Relaxed surfaces of BAs (P63mc)

Miller indices refer to the conventional cell with roughly a = 3.4 Å, c = 11.1 Å. A slab's termination, or an adsorbate's site, needn't be the most stable one. Unless it was free, the lattice is the bulk crystal's, which may come from another functional.

A (11-20) slab (28 As and 28 B atoms), relaxed in r2SCAN+rVV10:
56
Lattice="5.832 0 0 0 11.073 0 0 0 23.9812" pbc="T T F"
As 5.723 2.103 6.728
As 0.108 7.639 6.728
As 1.949 4.784 6.873
As 3.883 10.32 6.873
B 5.633 0.162 7.265
B 1.638 2.881 7.346
B 0.199 5.698 7.265
B 4.194 8.418 7.346
As 2.923 2.028 8.618
B 4.857 2.749 8.59
As 4.827 4.82 8.609
B 2.898 5.517 8.611
As 2.909 7.564 8.618
B 0.975 8.286 8.59
As 1.005 10.356 8.609
B 2.934 11.053 8.611
As 5.823 2.051 10.291
B 1.937 2.741 10.317
As 1.941 4.824 10.303
B 0.001 5.527 10.311
As 0.009 7.588 10.291
B 3.895 8.278 10.317
As 3.891 10.36 10.303
B 5.831 11.063 10.311
As 2.917 2.044 11.991
B 4.858 2.74 11.991
As 4.85 4.826 11.991
B 2.905 5.519 11.991
As 2.915 7.58 11.991
B 0.974 8.276 11.991
As 0.982 10.363 11.991
B 2.927 11.055 11.991
As 5.823 2.051 13.691
B 1.937 2.741 13.665
As 1.941 4.824 13.678
B 0.001 5.527 13.67
As 0.009 7.588 13.691
B 3.895 8.278 13.665
As 3.891 10.36 13.678
B 5.831 11.063 13.67
As 2.923 2.028 15.363
B 4.857 2.749 15.392
As 4.827 4.82 15.372
B 2.898 5.517 15.37
As 2.909 7.564 15.363
B 0.975 8.286 15.392
As 1.005 10.356 15.372
B 2.934 11.053 15.37
B 1.638 2.881 16.635
B 4.194 8.418 16.635
B 5.633 0.162 16.716
B 0.199 5.698 16.716
As 1.949 4.784 17.108
As 3.883 10.32 17.108
As 5.723 2.103 17.253
As 0.108 7.639 17.253

A (10-10) slab (16 As and 16 B atoms), relaxed in r2SCAN+rVV10:
32
Lattice="3.3671 0 0 0 11.073 0 0 0 24.5719" pbc="T T F"
As 0 10.383 6.926
B 0 8.5 7.304
As 1.684 2.135 7.745
As 1.684 7.582 7.842
B 1.684 0.058 7.857
B 1.684 5.623 8.206
B 0 2.668 8.845
As 0 4.746 8.848
As 1.684 10.387 9.824
B 1.684 8.307 9.897
As 0 2.041 10.806
As 0 7.582 10.828
B 0 11.054 10.816
B 0 5.525 10.859
B 1.684 2.723 11.786
As 1.684 4.804 11.804
B 0 8.259 12.786
As 0 10.34 12.767
As 1.684 2.046 13.744
B 1.684 11.062 13.713
B 1.684 5.518 13.756
As 1.684 7.577 13.766
B 0 2.771 14.675
As 0 4.85 14.747
B 1.684 8.205 15.727
As 1.684 10.283 15.724
B 0 0.087 16.366
As 0 2.045 16.73
B 0 5.594 16.715
As 0 7.671 16.827
B 1.684 2.964 17.268
As 1.684 4.846 17.646

A (21-30) slab (40 As and 40 B atoms), relaxed in r2SCAN+rVV10:
80
Lattice="8.9085 0 0 0 11.073 0 0 0 24.534" pbc="T T F"
As 0.642 10.333 6.879
As 2.477 2.105 7.084
As 2.701 7.639 7.116
B 0.885 8.443 7.392
B 2.288 0.165 7.58
As 4.47 4.778 7.611
B 2.684 5.705 7.668
B 4.075 2.868 8.024
As 6.369 10.359 8.001
As 8.206 2.121 8.206
B 8.27 0.05 8.369
As 8.27 7.569 8.352
B 6.483 8.472 8.412
B 1.219 2.699 8.745
As 1.259 4.772 8.736
B 8.368 5.619 8.729
B 3.185 8.289 9.111
As 3.21 10.361 9.137
As 5.109 2.02 9.512
B 5.079 5.52 9.488
As 5.074 7.573 9.511
B 5.104 11.044 9.501
B 7.036 2.71 9.828
As 6.965 4.782 9.866
As 8.905 10.384 10.211
B 0.022 8.304 10.288
As 1.901 2.046 10.588
B 1.919 5.531 10.634
As 1.925 7.588 10.601
B 1.902 11.061 10.618
B 3.81 2.733 10.986
As 3.825 4.817 10.981
As 5.733 10.352 11.35
B 5.719 8.275 11.371
As 7.638 2.04 11.687
B 7.637 5.521 11.722
As 7.632 7.579 11.712
B 7.647 11.052 11.706
B 0.634 2.732 12.072
As 0.631 4.817 12.081
B 2.548 8.268 12.462
As 2.55 10.353 12.453
As 4.458 2.043 12.822
B 4.443 5.515 12.828
As 4.452 7.577 12.847
B 4.453 11.058 12.812
B 6.371 2.739 13.163
As 6.357 4.816 13.184
B 8.28 8.27 13.548
As 8.265 10.354 13.553
As 1.257 2.051 13.933
B 1.28 5.524 13.916
As 1.281 7.583 13.946
B 1.263 11.067 13.9
B 3.16 2.768 14.246
As 3.185 4.848 14.322
B 5.054 8.247 14.706
As 5.125 10.319 14.668
As 7.016 2.037 15.023
B 6.986 5.508 15.033
As 6.981 7.557 15.022
B 7.011 11.057 15.046
B 8.905 2.753 15.423
As 8.88 4.825 15.397
B 3.722 0.083 15.805
B 1.963 8.236 15.789
As 1.922 10.309 15.798
B 5.607 2.935 16.122
As 3.821 2.032 16.182
B 3.82 5.586 16.165
As 3.884 7.658 16.328
As 5.721 4.822 16.533
B 8.015 8.405 16.51
B 0.497 0.168 16.866
As 7.62 10.315 16.923
B 0.894 5.702 16.954
B 2.297 2.906 17.142
As 0.48 2.103 17.418
As 0.705 7.641 17.45
As 2.54 4.797 17.655

A (11-24) slab (32 As and 32 B atoms), relaxed in r2SCAN+rVV10 with the first 24 atoms held:
64
Lattice="5.832 0 0 0 12.9599 0 0 0 24.316" pbc="T T F"
B 1.944 0.61 10.176
B 2.916 3.863 10.184
B 3.888 7.09 10.176
B 2.916 10.343 10.184
As 1.944 2.393 11.261
As 2.916 5.624 11.255
As 3.888 8.873 11.261
As 2.916 12.104 11.255
B 0 2.988 11.622
B 0.972 6.215 11.615
B 0 9.468 11.622
B 4.86 12.695 11.615
As 4.86 1.519 12.699
As 0 4.75 12.694
As 0.972 7.999 12.699
As 0 11.229 12.694
B 2.916 2.113 13.061
B 3.888 5.34 13.053
B 2.916 8.593 13.061
B 1.944 11.82 13.053
As 1.944 0.644 14.138
As 2.916 3.875 14.132
As 3.888 7.124 14.138
As 2.916 10.355 14.132
As 0.142 1.391 6.835
As 4.976 5.379 6.817
As 5.69 7.871 6.835
As 0.856 11.859 6.817
B 1.766 2.205 7.607
B 3.17 5.548 7.605
B 4.066 8.685 7.607
B 2.662 12.028 7.605
As 3.054 0.888 8.35
As 1.918 4.115 8.342
As 2.778 7.368 8.35
As 3.914 10.595 8.342
B 4.97 1.481 8.722
B 5.813 4.798 8.696
B 0.862 7.961 8.722
B 0.019 11.278 8.696
As 0.017 0.019 9.84
As 4.88 3.286 9.772
As 5.815 6.499 9.84
As 0.952 9.766 9.772
B 5.83 1.241 14.451
B 0.958 4.451 14.527
B 0.002 7.721 14.451
B 4.874 10.931 14.527
As 5.79 2.98 15.598
As 0.954 6.256 15.575
As 0.042 9.46 15.598
As 4.878 12.736 15.575
B 2.954 0.375 15.958
B 3.848 3.605 15.985
B 2.877 6.855 15.958
B 1.984 10.085 15.985
B 0.547 0.176 16.883
B 1.03 1.828 16.893
B 5.285 6.655 16.883
B 4.802 8.308 16.893
As 2.979 2.086 17.147
As 3.792 5.38 17.116
As 2.853 8.566 17.147
As 2.04 11.86 17.116

A (10-16) slab (56 As and 56 B atoms), relaxed in r2SCAN+rVV10 with the first 48 atoms held:
112
Lattice="6.7342 0 0 0 20.7055 0 0 0 23.9607" pbc="T T F"
B 1.684 16.433 10.059
B 5.051 16.433 10.059
B 1.684 0.501 10.331
B 5.051 0.501 10.331
B 0 10.854 10.331
B 3.367 10.854 10.331
As 0 20.013 10.263
As 3.367 20.013 10.263
As 0 4.068 10.514
As 3.367 4.068 10.514
As 1.684 14.421 10.514
As 5.051 14.421 10.514
B 1.684 5.259 10.579
B 5.051 5.259 10.579
As 0 8.839 10.783
As 3.367 8.839 10.783
B 0 13.969 11.618
B 3.367 13.969 11.618
As 1.684 17.549 11.823
As 5.051 17.549 11.823
B 1.684 8.39 11.891
B 5.051 8.39 11.891
B 0 18.743 11.891
B 3.367 18.743 11.891
As 1.684 1.604 12.074
As 5.051 1.604 12.074
B 0 2.795 12.138
B 3.367 2.795 12.138
As 0 11.957 12.074
As 3.367 11.957 12.074
As 1.684 6.375 12.342
As 5.051 6.375 12.342
B 1.684 11.505 13.178
B 5.051 11.505 13.178
As 0 15.085 13.382
As 3.367 15.085 13.382
B 0 5.926 13.45
B 3.367 5.926 13.45
B 1.684 16.279 13.45
B 5.051 16.279 13.45
As 1.684 9.493 13.633
As 5.051 9.493 13.633
As 0 19.845 13.633
As 3.367 19.845 13.633
B 1.684 0.331 13.698
B 5.051 0.331 13.698
As 0 3.911 13.902
As 3.367 3.911 13.902
As 3.366 4.144 6.986
As 0 4.152 6.963
As 0.006 8.915 7.186
As 3.362 8.916 7.185
As 1.676 19.179 7.196
As 5.059 19.193 7.184
B 2.513 0.246 7.461
B 4.215 0.252 7.457
As 6.705 13.719 7.528
B 1.684 5.112 7.568
B 5.049 5.111 7.567
As 3.404 13.74 7.554
B 4.2 15.548 7.687
B 5.921 15.536 7.698
B 1.684 9.898 7.801
B 5.052 9.869 7.799
B 3.376 18.961 8.437
B 6.725 18.979 8.429
As 1.737 1.734 8.674
As 4.993 1.735 8.674
B 6.732 2.884 8.684
B 5.056 13.287 8.734
B 1.681 13.432 8.692
B 3.365 2.977 8.798
As 1.684 6.566 8.944
As 5.05 6.566 8.943
As 3.372 16.921 8.929
As 6.73 16.937 8.93
B 0 7.743 8.993
B 3.367 7.744 8.993
As 5.051 11.281 9.239
As 1.684 11.352 9.211
B 0 9.102 14.746
B 3.367 9.036 14.779
As 1.684 12.669 14.944
As 5.051 12.668 14.944
B 5.072 3.538 15.026
B 0 13.835 15.023
B 3.368 13.835 15.023
B 1.659 3.471 15.055
As 3.367 6.989 15.249
As 0 7.119 15.2
As 5.049 17.405 15.186
As 1.683 17.462 15.256
B 3.396 18.622 15.289
B 6.704 18.62 15.287
As 1.682 1.414 15.539
As 5.05 1.543 15.48
B 1.623 6.258 15.988
B 5.111 6.264 15.994
B 1.685 11.123 16.196
B 5.051 11.122 16.196
B 3.427 0.7 16.299
B 6.672 0.694 16.299
B 5.05 15.852 16.442
B 1.683 15.866 16.451
As 0.001 10.092 16.676
As 3.368 10.089 16.669
As 1.299 4.53 16.878
As 5.426 4.539 16.886
As 0.002 14.832 16.927
As 3.365 14.832 16.927
As 6.344 19.649 17.141
As 3.751 19.652 17.142
